Relaxed structures: Sr0.5Ca0.5TiO3/KTa0.5Sb0.5O3 on KTa0.5Sb0.5O3(001)

Each layer is strained to the substrate's lattice, and an alloy is one ordered cell. In a superlattice, the layers' middles were held while the interfaces relaxed.

Bulk Sr0.5Ca0.5TiO3, strained in its (001) plane, started from a⁻a⁻c⁺ tilts (Sr0.5Ca0.5TiO3), relaxed in r2SCAN:
{"group": "P2_1/m", "cell": {"a": 5.625, "b": 7.594, "c": 5.625, "beta": 90.0}, "sites": [["Ca", "2e", 0.0015, 0.25, 0.5215], ["O", "2e", 0.0494, 0.75, 0.0336], ["O", "2e", 0.4381, 0.75, 0.4832], ["O", "4f", 0.2298, 0.0392, 0.2707], ["O", "4f", 0.2653, 0.0174, 0.7656], ["Sr", "2e", 0.4978, 0.25, 0.0107], ["Ti", "2a", 0, 0, 0], ["Ti", "2d", 0.5, 0, 0.5]]}

Bulk Sr0.5Ca0.5TiO3, strained in its (001) plane, started from a⁻a⁻c⁻ tilts (Sr0.5Ca0.5TiO3), relaxed in r2SCAN:
{"group": "P2/c", "cell": {"a": 5.625, "b": 5.625, "c": 7.588, "beta": 90.02}, "sites": [["Ca", "2f", 0.5, 0.0061, 0.25], ["O", "2e", 0, 0.0552, 0.75], ["O", "2f", 0.5, 0.4324, 0.75], ["O", "4g", 0.2528, 0.2477, 0.0319], ["O", "4g", 0.2531, 0.2473, 0.4681], ["Sr", "2e", 0, 0.4983, 0.25], ["Ti", "2a", 0, 0, 0], ["Ti", "2b", 0.5, 0.5, 0]]}

A superlattice of the two layers (6 Ca, 11 K, 72 O, 5 Sb, 7 Sr, 6 Ta and 13 Ti atoms), relaxed in r2SCAN:
120
Lattice="5.625 0 0 0 5.625 0 -0.0008 0 46.5274" pbc="T T T"
Ta 5.613 0.046 0.048
Ti 2.824 2.901 0.058
O 4.186 4.218 0.103
O 0.056 0.03 2.007
K 2.812 0.023 1.991
O 2.764 2.782 1.988
K 5.623 2.827 1.984
O 4.22 4.224 3.946
Sb 0.002 0.004 3.991
O 1.405 1.409 4.001
O 4.221 1.409 3.964
Ta 2.807 2.814 3.962
O 1.407 4.224 3.979
K 2.814 0.001 5.962
O 2.821 2.818 5.965
K 5.623 2.815 5.961
O 5.616 5.621 5.964
Ta 0 0 7.944
O 1.406 1.406 7.944
O 4.219 1.406 7.945
Sb 2.812 2.812 7.944
O 1.405 4.219 7.944
O 4.219 4.219 7.945
O 0 0 9.93
K 2.812 0 9.93
K 0 2.813 9.931
O 2.812 2.812 9.931
Sb 0 0 11.917
O 1.406 1.407 11.917
O 4.218 1.407 11.916
Ta 2.812 2.812 11.917
O 1.406 4.218 11.917
O 4.218 4.218 11.916
O -0.001 0 13.903
K 2.812 0 13.903
K -0.001 2.812 13.902
O 2.812 2.813 13.902
O 1.402 1.403 15.87
O 4.219 1.403 15.886
Sb 2.81 2.81 15.882
O 1.402 4.218 15.877
O 4.22 4.218 15.892
Ta 0.002 5.624 15.877
K 2.81 5.618 17.847
O 0.025 0.01 17.872
K 0 2.808 17.863
O 2.783 2.798 17.853
O 4.197 1.379 19.843
O 4.199 4.228 19.803
Sb 5.622 5.613 19.845
O 1.43 1.371 19.927
Ta 2.822 2.8 19.858
O 1.425 4.233 19.894
O 2.89 2.876 21.783
O 5.503 5.59 21.794
K 0 2.772 21.885
Sr 2.835 5.547 21.919
O 1.5 1.361 23.606
O 1.413 4.241 23.749
Ti 2.802 2.658 23.789
Ti 0.031 5.487 23.782
O 4.228 1.455 23.887
O 4.242 4.261 23.952
Ca 0.043 2.71 25.583
Sr 2.814 5.586 25.642
O 0.225 0.172 25.657
O 2.497 2.702 25.671
O 4.375 3.992 27.241
O 4.082 1.222 27.457
Ti 2.872 2.945 27.549
Ti 5.621 0.147 27.573
O 1.577 4.324 27.684
O 1.2 1.531 27.85
Ca 0.025 2.998 29.446
O 5.345 5.395 29.447
Sr 2.798 0.114 29.458
O 3.164 2.88 29.452
O 1.292 1.523 31.042
O 1.491 4.306 31.207
Ti -0.001 0 31.339
Ti 2.812 2.812 31.339
O 4.132 1.319 31.472
O 4.332 4.102 31.637
O 0.277 0.189 33.238
O 2.464 2.718 33.238
Ca 5.616 2.691 33.238
Sr 2.824 5.565 33.238
O 4.332 4.102 34.839
O 4.132 1.319 35.004
Ti -0.001 0 35.136
Ti 2.812 2.812 35.136
O 1.491 4.306 35.269
O 1.292 1.523 35.434
Sr 2.799 0.06 37.035
Ca 0.008 2.934 37.035
O 3.16 2.907 37.035
O 5.346 5.436 37.035
O 1.203 1.534 38.628
O 1.495 4.363 38.814
Ti 0.128 0.021 38.9
Ti 2.961 2.788 38.961
O 4.045 1.267 39.052
O 4.349 4.012 39.243
O 0.235 0.236 40.832
Ca 0.059 2.634 40.843
O 2.456 2.725 40.829
Sr 2.871 5.484 40.835
O 4.438 4.067 42.45
O 4.034 1.281 42.656
Ti 0.022 5.467 42.685
Ti 2.757 2.662 42.757
O 1.551 4.407 42.792
O 1.23 1.623 43.027
O 3.065 2.94 44.627
O 5.43 5.442 44.62
Sr 2.81 5.618 44.648
Ca 5.525 2.847 44.662
O 1.384 1.388 46.326
O 1.377 4.171 46.422
O 4.23 1.411 46.482
